Relaxed structures: GaN/In0.25Ga0.75N on In0.25Ga0.75N(0001)

Each layer is strained to the substrate's lattice, and an alloy is one quasirandom cell.

A superlattice of the two layers (Ga42In6N48), relaxed in r2SCAN:
96
Lattice="6.544 0 0 -3.272 5.6673 0 0 0 31.2977" pbc="T T T"
N 1.639 0.925 0.62
N 4.893 0.925 0.615
N 3.266 3.771 0.586
N -0.005 3.773 0.777
Ga -0.007 1.861 1.246
Ga 3.267 1.883 1.224
Ga -1.658 4.715 1.264
Ga 1.647 4.717 1.264
N -0.003 1.869 3.205
N 3.269 1.885 3.191
N -1.651 4.719 3.216
N 1.645 4.719 3.216
Ga 1.635 0.939 3.807
Ga 4.904 0.939 3.808
Ga -0.003 3.769 3.788
Ga 3.269 3.768 3.818
N 1.638 0.943 5.763
N 4.906 0.943 5.764
N 0 3.774 5.753
N 3.272 3.772 5.771
Ga 0 1.887 6.359
Ga 3.272 1.884 6.369
Ga -1.633 4.719 6.36
Ga 1.633 4.719 6.36
N 0.002 1.89 8.317
N 3.274 1.887 8.324
N -1.632 4.724 8.318
N 1.636 4.723 8.317
Ga 1.636 0.945 8.922
Ga 4.913 0.945 8.921
Ga 0.002 3.777 8.922
Ga 3.274 3.78 8.912
N 1.636 0.949 10.881
N 4.916 0.949 10.879
N 0.004 3.78 10.881
N 3.276 3.785 10.865
Ga 0.003 1.895 11.497
Ga 3.277 1.9 11.465
Ga -1.636 4.724 11.475
Ga 1.644 4.725 11.474
N 3.28 1.908 13.415
N -1.638 4.725 13.429
N 1.649 4.727 13.429
N 0.004 1.9 13.468
Ga 1.668 0.946 14.021
Ga 4.889 0.945 14.03
Ga 0.007 3.812 14.041
Ga 3.277 3.781 14.055
N 1.754 0.904 15.957
N 4.807 0.903 15.972
N 3.277 3.779 16.028
N 0.009 3.907 15.992
In 0.014 1.887 16.617
Ga 1.647 4.749 16.637
Ga -1.631 4.753 16.619
Ga 3.276 1.884 16.664
N -1.713 4.799 18.569
N 1.731 4.789 18.601
N 0.02 1.8 18.73
N 3.274 1.889 18.667
Ga 3.297 3.81 19.234
Ga 1.626 0.929 19.32
Ga 4.935 0.951 19.289
In -0.008 3.807 19.339
N 5.011 0.997 21.231
N 3.387 3.845 21.182
N 1.546 0.881 21.304
N -0.09 3.726 21.475
Ga -0.005 1.866 22.01
In 3.278 1.903 21.972
Ga -1.658 4.722 22.01
In 1.678 4.729 22.031
N -0.011 1.873 24.027
N -1.665 4.717 24
N 3.265 1.899 24.117
N 1.643 4.717 24.165
Ga 1.637 0.927 24.65
Ga 4.887 0.944 24.691
Ga -0.025 3.786 24.65
Ga 3.277 3.774 24.723
N 1.728 0.883 26.595
N 4.799 0.897 26.625
N -0.02 3.884 26.619
N 3.27 3.767 26.681
In -0.002 1.872 27.284
Ga 3.26 1.871 27.293
Ga -1.651 4.735 27.274
Ga 1.63 4.734 27.256
N -1.741 4.781 29.229
N 1.725 4.778 29.219
N 3.261 1.881 29.289
N -0.006 1.776 29.402
Ga 4.896 0.925 29.941
In -0.007 3.805 29.949
Ga 3.263 3.785 29.892
Ga 1.633 0.926 29.951

A superlattice of the two layers (Ga41In7N48), relaxed in r2SCAN:
96
Lattice="6.544 0 0 -3.272 5.6673 0 0 0 31.2977" pbc="T T T"
N -0.013 1.862 0.621
N -1.662 4.714 0.629
N 3.264 1.882 0.764
N 1.634 4.714 0.795
Ga 1.614 0.927 1.281
Ga 4.909 0.942 1.32
Ga -0.027 3.755 1.261
Ga 3.274 3.772 1.328
N 1.622 0.932 3.24
N -0.019 3.763 3.227
N 4.907 0.943 3.265
N 3.273 3.772 3.27
Ga 3.262 1.879 3.845
Ga 1.622 4.712 3.834
Ga -0.005 1.884 3.853
Ga -1.639 4.715 3.854
N -0.002 1.885 5.803
N 3.265 1.882 5.8
N -1.637 4.718 5.803
N 1.628 4.715 5.792
Ga 1.632 0.939 6.4
Ga 4.904 0.937 6.392
Ga -0.003 3.774 6.4
Ga 3.266 3.774 6.392
N 4.908 0.941 8.345
N 3.27 3.777 8.345
N 1.634 0.941 8.351
N 0 3.776 8.35
Ga -0.002 1.888 8.946
Ga 3.273 1.888 8.938
Ga -1.637 4.719 8.946
Ga 1.635 4.72 8.947
N 0.001 1.891 10.898
N 3.277 1.891 10.885
N -1.633 4.721 10.899
N 1.638 4.723 10.9
Ga 1.645 0.949 11.48
Ga 4.905 0.947 11.492
Ga 0.004 3.779 11.502
Ga 3.274 3.773 11.493
N 1.652 0.955 13.424
N 4.905 0.952 13.442
N 3.277 3.772 13.443
N 0.008 3.781 13.462
Ga 0.012 1.875 14.02
Ga -1.642 4.741 14.021
Ga 1.655 4.734 14.043
Ga 3.273 1.889 14.067
N 0.019 1.787 15.951
N 3.272 1.888 16.044
N -1.713 4.791 15.95
N 1.731 4.779 15.986
Ga 1.612 0.934 16.644
Ga 4.946 0.954 16.61
Ga 3.299 3.806 16.602
In -0.009 3.773 16.66
N 5.029 1.014 18.548
N 3.391 3.85 18.533
N 1.54 0.893 18.625
N -0.085 3.728 18.795
Ga 0.001 1.877 19.347
In 3.283 1.902 19.287
Ga -1.65 4.732 19.329
In 1.679 4.744 19.343
N -1.657 4.727 21.314
N -0.004 1.882 21.352
N 3.275 1.906 21.428
N 1.651 4.727 21.474
Ga 1.649 0.935 21.959
Ga 4.892 0.95 22.008
Ga -0.016 3.798 21.958
Ga 3.284 3.782 22.032
N 1.741 0.894 23.895
N 4.807 0.906 23.94
N -0.009 3.898 23.917
N 3.278 3.776 23.99
In 0.014 1.888 24.57
Ga 3.266 1.878 24.606
Ga -1.637 4.747 24.569
Ga 1.635 4.741 24.567
N -1.72 4.793 26.512
N 1.722 4.779 26.533
N 3.262 1.883 26.603
N 0.014 1.793 26.677
Ga 4.923 0.943 27.218
Ga 3.288 3.802 27.17
Ga 1.621 0.923 27.259
In -0.014 3.802 27.276
N 3.381 3.837 29.119
N 1.545 0.874 29.234
N 5 0.991 29.156
N -0.095 3.721 29.406
Ga -0.01 1.858 29.923
In 3.272 1.894 29.913
Ga -1.66 4.719 29.939
In 1.671 4.726 29.958
